Relaxed structures: Immm Rb2PtS2(011) on Fm-3m MgO(100)

4 cells of Rb2PtS2(011) on 10 of MgO(100), with [31-1] along [010]; the film is strained by +3.1% and −4.4% in the plane and +1.0% along its normal. The learned potential PET-MAD placed the film on the substrate, for up to three pairs of terminations. DFT then relaxed up to 6 Å on each side of the interface, with the rest of the substrate held and the rest of the film rigid, and the same atoms of each slab alone.

The interface (90 Mg, 90 O, 16 Pt, 32 Rb and 32 S atoms), relaxed in r2SCAN+rVV10:
260
Lattice="-5.9181 5.9181 0 -8.8772 -5.9181 0 0 0 53.76" pbc="T T F"
O -7.4 -4.439 6.588
Mg -8.88 -2.959 6.604
Mg -5.921 -2.959 6.604
O -10.359 -1.48 6.588
O -7.4 -1.48 6.588
O -4.441 -1.48 6.588
Mg -11.839 0 6.604
Mg -8.88 0 6.604
Mg -5.921 0 6.604
Mg -2.962 0 6.604
Mg -0.003 0 6.604
O -10.359 1.479 6.588
O -7.4 1.479 6.588
O -4.441 1.479 6.588
O -1.482 1.479 6.588
Mg -8.88 2.959 6.604
Mg -5.921 2.959 6.604
Mg -2.962 2.959 6.604
O -7.4 4.438 6.588
O -4.441 4.438 6.588
Mg -7.4 -4.439 8.692
O -8.88 -2.96 8.711
O -5.921 -2.96 8.711
Mg -10.359 -1.48 8.692
Mg -7.4 -1.48 8.692
Mg -4.441 -1.48 8.692
O -11.839 -0.001 8.711
O -8.88 -0.001 8.711
O -5.921 0 8.711
O -2.962 0 8.711
O -0.003 0 8.711
Mg -10.359 1.479 8.692
Mg -7.4 1.479 8.692
Mg -4.441 1.479 8.692
Mg -1.482 1.479 8.692
O -8.88 2.958 8.711
O -5.921 2.958 8.711
O -2.962 2.958 8.711
Mg -7.4 4.439 8.692
Mg -4.441 4.439 8.692
O -7.399 -4.439 10.804
Mg -8.879 -2.959 10.787
Mg -5.92 -2.959 10.787
O -10.358 -1.48 10.804
O -7.4 -1.48 10.804
O -4.44 -1.48 10.804
Mg -11.838 0 10.787
Mg -8.879 0 10.787
Mg -5.92 0 10.787
Mg -2.961 0 10.787
Mg -0.002 0 10.787
O -10.359 1.479 10.804
O -7.4 1.479 10.804
O -4.44 1.479 10.804
O -1.481 1.479 10.804
Mg -8.879 2.959 10.787
Mg -5.92 2.959 10.787
Mg -2.961 2.959 10.787
O -7.4 4.438 10.804
O -4.44 4.438 10.804
Mg -7.398 -4.439 12.887
O -8.877 -2.959 12.887
O -5.918 -2.959 12.887
Mg -10.357 -1.479 12.887
Mg -7.398 -1.479 12.887
Mg -4.439 -1.48 12.887
O -11.836 0 12.887
O -8.877 0 12.887
O -5.918 0 12.887
O -2.959 0 12.887
O 0 0 12.887
Mg -10.357 1.479 12.887
Mg -7.398 1.48 12.887
Mg -4.439 1.48 12.887
Mg -1.479 1.48 12.887
O -8.877 2.959 12.887
O -5.918 2.959 12.887
O -2.959 2.959 12.887
Mg -7.398 4.439 12.887
Mg -4.439 4.439 12.887
O -7.398 -4.439 14.979
Mg -8.877 -2.959 14.979
Mg -5.918 -2.959 14.979
O -10.357 -1.479 14.979
O -7.398 -1.479 14.979
O -4.439 -1.48 14.979
Mg -11.836 0 14.979
Mg -8.877 0 14.979
Mg -5.918 0 14.979
Mg -2.959 0 14.979
Mg 0 0 14.979
O -10.357 1.479 14.979
O -7.398 1.48 14.979
O -4.439 1.48 14.979
O -1.479 1.48 14.979
Mg -8.877 2.959 14.979
Mg -5.918 2.959 14.979
Mg -2.959 2.959 14.979
O -7.398 4.439 14.979
O -4.439 4.439 14.979
Mg -7.398 -4.439 17.072
O -8.877 -2.959 17.072
O -5.918 -2.959 17.072
Mg -10.357 -1.479 17.072
Mg -7.398 -1.479 17.072
Mg -4.439 -1.48 17.072
O -11.836 0 17.072
O -8.877 0 17.072
O -5.918 0 17.072
O -2.959 0 17.072
O 0 0 17.072
Mg -10.357 1.479 17.072
Mg -7.398 1.48 17.072
Mg -4.439 1.48 17.072
Mg -1.48 1.48 17.072
O -8.877 2.959 17.072
O -5.918 2.959 17.072
O -2.959 2.959 17.072
Mg -7.398 4.439 17.072
Mg -4.439 4.439 17.072
O -7.398 -4.434 19.167
Mg -8.876 -2.96 19.164
Mg -5.916 -2.956 19.169
O -10.356 -1.482 19.166
O -7.398 -1.481 19.171
O -4.439 -1.482 19.176
Mg -11.835 0.005 19.165
Mg -8.876 0.007 19.169
Mg -5.919 0 19.174
Mg -2.961 -0.005 19.173
O -10.356 1.488 19.17
O -7.397 1.485 19.174
O -4.439 1.48 19.173
O -1.481 1.479 19.169
Mg -8.877 2.962 19.173
Mg -5.92 2.957 19.171
Mg -2.961 2.955 19.164
O -7.398 4.434 19.175
O -4.438 4.434 19.168
Mg -5.919 5.915 19.168
O -11.835 0.01 21.231
O -8.878 0.012 21.241
O -5.916 5.915 21.243
Mg -10.356 -4.431 21.264
Mg -7.394 -4.414 21.267
O -8.879 -2.962 21.274
O -5.921 -2.955 21.292
Mg -10.356 -1.495 21.25
Mg -7.398 -1.498 21.272
Mg -4.44 -1.506 21.296
O -5.922 0.001 21.258
O -2.96 -0.007 21.258
Mg -10.356 1.518 21.281
Mg -7.4 1.511 21.289
Mg -4.442 1.493 21.278
O -8.877 2.963 21.302
O -5.915 2.956 21.294
O -2.958 2.952 21.273
Mg -7.398 4.41 21.291
Mg -4.439 4.417 21.263
Mg -11.824 0.002 23.229
Mg -8.899 0.003 23.241
O -10.362 -1.455 23.347
Mg -14.769 -0.004 23.253
Mg -5.942 -0.002 23.27
Mg -2.955 -0.005 23.274
O -7.405 -4.464 23.404
Mg -11.821 -2.958 23.414
Mg -8.896 -2.957 23.428
O -13.287 -1.453 23.375
O -7.43 -1.452 23.392
O -4.453 -1.449 23.438
O -1.475 1.45 23.392
O -10.366 1.458 23.429
O -7.396 1.455 23.439
O -4.427 1.452 23.413
O -7.376 4.469 23.43
Mg -5.946 -2.953 23.53
Mg -5.888 2.963 23.511
Mg -8.875 2.965 23.574
Rb -12.196 -0.004 26.22
Rb -8.423 -0.005 26.225
Rb -4.748 0.009 26.209
Rb -1.112 0.02 26.199
S -6.506 -2.649 26.549
S -8.772 3.259 26.542
S -10.233 -2.609 26.58
S -5.107 3.288 26.557
Pt -8.377 -3.451 27.826
Pt -10.598 2.454 27.837
Pt -6.912 2.464 27.838
Pt -3.212 2.476 27.823
S -10.231 -4.273 29.082
S -6.527 -4.296 29.094
S -8.748 1.62 29.107
S -5.052 1.636 29.092
Rb -10.48 -1.06 29.677
Rb -6.778 -1.073 29.676
Rb -3.081 -1.071 29.669
Rb -5.305 4.856 29.673
Rb -8.416 -4.037 31.873
Rb -10.635 1.881 31.873
Rb -6.936 1.881 31.873
Rb -3.238 1.881 31.873
S -12.32 -0.803 32.479
S -8.621 -0.803 32.479
S -4.922 -0.803 32.479
S -1.223 -0.803 32.479
Pt -10.453 -1.681 33.706
Pt -6.755 -1.681 33.706
Pt -3.056 -1.681 33.706
Pt -5.275 4.237 33.706
S -8.586 -2.559 34.934
S -4.888 -2.559 34.934
S -7.107 3.36 34.934
S -3.408 3.36 34.934
Rb -12.494 0.677 35.537
Rb -8.795 0.677 35.537
Rb -5.096 0.677 35.537
Rb -1.398 0.677 35.537
Rb -10.373 -2.319 37.767
Rb -6.674 -2.319 37.767
Rb -8.893 3.599 37.767
Rb -5.194 3.599 37.767
S -8.359 -5.003 38.373
S -10.578 0.915 38.373
S -6.879 0.915 38.373
S -3.18 0.915 38.373
Pt -12.41 0.037 39.6
Pt -8.711 0.037 39.6
Pt -5.012 0.037 39.6
Pt -1.314 0.037 39.6
S -10.543 -0.841 40.827
S -6.844 -0.841 40.827
S -3.146 -0.841 40.827
S -5.365 5.077 40.827
Rb -8.533 -3.523 41.431
Rb -10.752 2.395 41.431
Rb -7.053 2.395 41.431
Rb -3.355 2.395 41.431
Rb -12.393 -0.583 43.613
Rb -8.694 -0.583 43.613
Rb -4.995 -0.583 43.613
Rb -1.296 -0.583 43.613
S -10.429 -3.252 44.256
S -6.73 -3.252 44.256
S -8.949 2.666 44.256
S -5.25 2.666 44.256
Pt -8.574 -4.155 45.462
Pt -10.793 1.763 45.462
Pt -7.094 1.763 45.462
Pt -3.395 1.763 45.462
S -12.632 0.908 46.7
S -8.934 0.908 46.7
S -5.235 0.908 46.7
S -1.536 0.908 46.7
Rb -10.718 -1.726 47.247
Rb -7.019 -1.726 47.247
Rb -3.32 -1.726 47.247
Rb -5.54 4.192 47.247

The strained slab of Immm Rb2PtS2(011) alone (16 Pt, 32 Rb and 32 S atoms), relaxed in r2SCAN+rVV10:
80
Lattice="-5.9181 5.9181 0 -8.8772 -5.9181 0 0 0 34.56" pbc="T T F"
Rb -12.169 0.122 6.721
Rb -8.47 0.122 6.721
Rb -4.771 0.122 6.721
Rb -1.073 0.122 6.721
S -10.246 -2.51 7.213
S -6.547 -2.51 7.213
S -8.766 3.408 7.213
S -5.067 3.408 7.213
Pt -8.388 -3.371 8.455
Pt -10.607 2.547 8.455
Pt -6.909 2.547 8.455
Pt -3.21 2.547 8.455
S -10.232 -4.261 9.679
S -6.533 -4.261 9.679
S -8.752 1.657 9.679
S -5.053 1.657 9.679
Rb -10.48 -1.023 10.313
Rb -6.781 -1.023 10.313
Rb -3.082 -1.023 10.313
Rb -5.302 4.895 10.313
Rb -8.423 -4 12.5
Rb -10.642 1.918 12.5
Rb -6.943 1.918 12.5
Rb -3.244 1.918 12.5
S -12.327 -0.766 13.105
S -8.628 -0.766 13.105
S -4.929 -0.766 13.105
S -1.23 -0.766 13.105
Pt -10.46 -1.644 14.332
Pt -6.761 -1.644 14.332
Pt -3.062 -1.644 14.332
Pt -5.282 4.274 14.332
S -8.593 -2.521 15.56
S -4.894 -2.521 15.56
S -7.114 3.397 15.56
S -3.415 3.397 15.56
Rb -12.501 0.714 16.164
Rb -8.802 0.714 16.164
Rb -5.103 0.714 16.164
Rb -1.405 0.715 16.164
Rb -10.38 -2.282 18.394
Rb -6.681 -2.282 18.394
Rb -8.9 3.636 18.394
Rb -5.201 3.636 18.394
S -8.365 -4.966 18.999
S -10.585 0.952 18.999
S -6.886 0.952 18.999
S -3.187 0.952 18.999
Pt -12.417 0.074 20.226
Pt -8.718 0.074 20.226
Pt -5.019 0.074 20.226
Pt -1.32 0.074 20.226
S -10.55 -0.804 21.454
S -6.851 -0.804 21.454
S -3.152 -0.804 21.454
S -5.372 5.114 21.454
Rb -8.54 -3.486 22.058
Rb -10.759 2.432 22.058
Rb -7.06 2.432 22.058
Rb -3.361 2.432 22.058
Rb -12.4 -0.546 24.24
Rb -8.701 -0.546 24.24
Rb -5.002 -0.546 24.24
Rb -1.303 -0.546 24.24
S -10.436 -3.215 24.883
S -6.737 -3.215 24.883
S -8.956 2.703 24.883
S -5.257 2.703 24.883
Pt -8.581 -4.118 26.089
Pt -10.8 1.8 26.089
Pt -7.101 1.8 26.089
Pt -3.402 1.8 26.089
S -12.639 0.945 27.326
S -8.94 0.945 27.326
S -5.241 0.945 27.326
S -1.543 0.945 27.326
Rb -10.725 -1.689 27.873
Rb -7.026 -1.689 27.873
Rb -3.327 -1.689 27.873
Rb -5.546 4.229 27.873
